Relaxed surfaces of YRuO3 (Pnma)

Miller indices refer to the conventional cell with roughly a = 5.8 Å, b = 7.5 Å, c = 5.1 Å. A slab's termination, or an adsorbate's site, needn't be the most stable one. Unless it was free, the lattice is the bulk crystal's, which may come from another functional.

A (010) slab (48 O, 16 Ru and 16 Y atoms), relaxed in r2SCAN:
80
Lattice="5.897 0 0 0 10.3349 0 0 0 30.3079" pbc="T T F"
O 5.183 2.808 7.565
O 5.183 7.976 7.565
Ru 3.455 2.882 7.883
Ru 3.455 8.05 7.883
O 2.11 4.103 8.107
O 2.11 9.27 8.107
O 2.669 1.942 9.408
Y 0.53 2.797 9.426
O 2.669 7.109 9.408
Y 0.53 7.965 9.426
O 5.64 0.655 9.573
O 5.64 5.822 9.573
Y 3.464 5.098 9.71
Y 3.464 10.265 9.71
O 4.829 3.506 10.902
O 4.829 8.673 10.902
O 1.813 4.309 10.991
O 1.813 9.476 10.991
Ru 0.029 0.038 11.381
Ru 2.955 2.596 11.378
Ru 0.029 5.205 11.381
Ru 2.955 7.764 11.378
O 4.096 0.891 11.845
O 1.127 1.693 11.846
O 4.096 6.059 11.845
O 1.127 6.861 11.846
Y 2.473 0.182 13.299
Y 5.41 2.448 13.27
O 3.301 3.282 13.28
O 0.33 4.533 13.267
Y 2.473 5.349 13.299
Y 5.41 7.615 13.27
O 3.301 8.449 13.28
O 0.33 9.701 13.267
O 4.056 0.944 14.721
O 1.1 1.704 14.723
O 4.056 6.111 14.721
O 1.1 6.872 14.723
Ru 2.949 2.614 15.145
Ru 2.949 7.781 15.145
Ru 5.896 0.03 15.163
Ru 5.896 5.198 15.163
O 4.79 3.528 15.587
O 1.848 4.288 15.585
O 4.79 8.695 15.587
O 1.848 9.456 15.585
O 5.544 0.698 17.028
O 2.619 1.949 17.041
Y 0.476 2.765 17.009
Y 3.435 5.031 17.038
O 5.544 5.865 17.028
O 2.619 7.117 17.041
Y 0.476 7.933 17.009
Y 3.435 10.199 17.038
O 4.749 3.475 18.463
O 1.822 4.277 18.462
O 4.749 8.642 18.463
O 1.822 9.445 18.462
Ru 5.89 0.012 18.93
Ru 2.92 2.622 18.927
Ru 5.89 5.18 18.93
Ru 2.92 7.789 18.927
O 1.135 1.725 19.316
O 1.135 6.892 19.316
O 4.016 0.922 19.406
O 4.016 6.089 19.406
Y 5.381 2.514 20.597
Y 5.381 7.682 20.597
O 3.206 3.238 20.735
O 3.206 8.406 20.735
Y 2.418 0.214 20.882
O 0.279 4.526 20.9
Y 2.418 5.381 20.882
O 0.279 9.693 20.9
O 0.838 1.519 22.201
O 0.838 6.686 22.201
Ru 5.39 0.299 22.424
Ru 5.39 5.466 22.424
O 3.663 0.224 22.743
O 3.663 5.392 22.743

A (121) slab (72 O, 24 Ru and 24 Y atoms, net moment 4 μB), relaxed in r2SCAN with the first 46 atoms held:
120
Lattice="7.8407 0 0 -1.0295 10.804 0 0 0 31.1144" pbc="T T F"
O 0.781 6.145 12.515
O 0.249 0.685 12.571
O 4.629 9.318 12.667
O -0.194 3.521 13.049
O 5.216 1.351 13.145
O 3.654 6.695 13.2
O -0.179 8.59 13.371
O 1.931 10.497 13.529
Y 1.968 8.039 13.902
Y 5.669 7.859 14.076
Ru 0.515 5.022 14.208
Ru 4.435 5.022 14.208
O 6.366 5.703 14.158
Ru 0 10.424 14.208
Ru 3.92 10.424 14.208
Y 3.201 2.185 14.339
O 2.504 4.341 14.257
Y 6.902 2.004 14.513
O 5.909 10.35 14.886
O 1.209 1.454 15.044
O 5.216 3.349 15.215
O 3.654 8.693 15.27
O 1.223 6.522 15.366
O 4.241 0.725 15.748
O 0.781 9.358 15.844
O 0.249 3.899 15.9
O 4.256 5.794 16.07
O 6.366 7.701 16.228
Y 6.403 5.243 16.601
Y 2.263 5.063 16.775
Ru 1.029 2.226 16.907
Ru 4.95 2.226 16.907
O 2.961 2.907 16.857
Ru 0.515 7.628 16.907
Ru 4.435 7.628 16.907
O 6.939 1.545 16.956
Y 6.607 10.193 17.038
Y 2.467 10.012 17.212
O 2.504 7.554 17.586
O 4.614 9.462 17.744
O 1.81 0.553 17.914
O 0.249 5.897 17.97
O 5.658 3.726 18.066
O -0.194 8.733 18.447
O 5.216 6.562 18.543
O 4.684 1.103 18.599
O 3.972 1.575 7.836
O 6.846 9.039 7.781
O -0.014 3.247 7.909
O 4.124 6.888 7.986
O 2.072 5.018 8.187
Y 2.13 2.692 8.481
Y 5.861 2.646 8.675
Ru -0.5 10.521 8.708
Ru 0.195 5.019 8.782
Ru 3.984 5.17 8.796
Ru 3.408 10.734 8.83
O 6.437 0.51 8.89
O 1.528 9.95 8.898
Y 2.242 7.807 9.055
Y 5.897 7.637 9.174
O 6.004 5.07 9.317
O 0.253 6.923 9.614
O 4.168 8.989 9.834
O 1.193 1.28 9.908
O 3.728 3.477 9.86
O 0.798 4.142 10.495
O 3.161 6.324 10.458
O -0.762 9.39 10.636
O 4.263 0.563 10.711
O 6.367 2.524 10.841
Y 6.42 0.01 11.204
O 1.958 8.524 11.436
Y 1.201 10.629 11.367
Ru 0.516 2.411 11.498
Ru 4.435 2.393 11.499
O 5.875 7.055 11.504
Ru 0.013 7.765 11.494
Ru 3.921 7.825 11.519
Y 6.599 4.962 11.597
Y 2.482 4.799 11.864
O 2.502 2.333 12.177
O 4.624 4.221 12.354
O 0.84 3.027 18.761
O 2.963 4.915 18.938
Y 2.983 2.449 19.25
Y 6.707 2.286 19.517
O 7.431 0.192 19.61
Ru 4.949 4.836 19.616
Ru 1.03 4.855 19.616
Ru 0.515 10.226 19.595
Ru 4.422 10.287 19.621
Y 3.234 7.422 19.747
O 2.477 9.528 19.679
Y 6.885 7.238 19.911
O 6.938 4.724 20.274
O 1.202 6.685 20.404
O 5.197 8.662 20.478
O 4.667 3.106 20.619
O 2.304 0.923 20.656
O 4.272 5.968 21.206
O 1.737 3.771 21.254
O 0.267 9.063 21.28
O 5.211 0.324 21.5
O 7.302 2.177 21.797
Y 6.379 10.414 21.94
Y 2.193 10.244 22.059
O 6.868 6.737 22.225
O 2.907 8.101 22.216
Ru 1.481 2.078 22.318
Ru 5.269 2.229 22.332
Ru 1.027 7.317 22.285
Y -0.396 4.602 22.439
Ru 4.936 7.53 22.406
Y 3.334 4.556 22.633
O 3.393 2.229 22.928
O 1.34 0.359 23.128
O 5.479 4 23.205
O 1.492 5.673 23.278
O 5.43 9.012 23.334
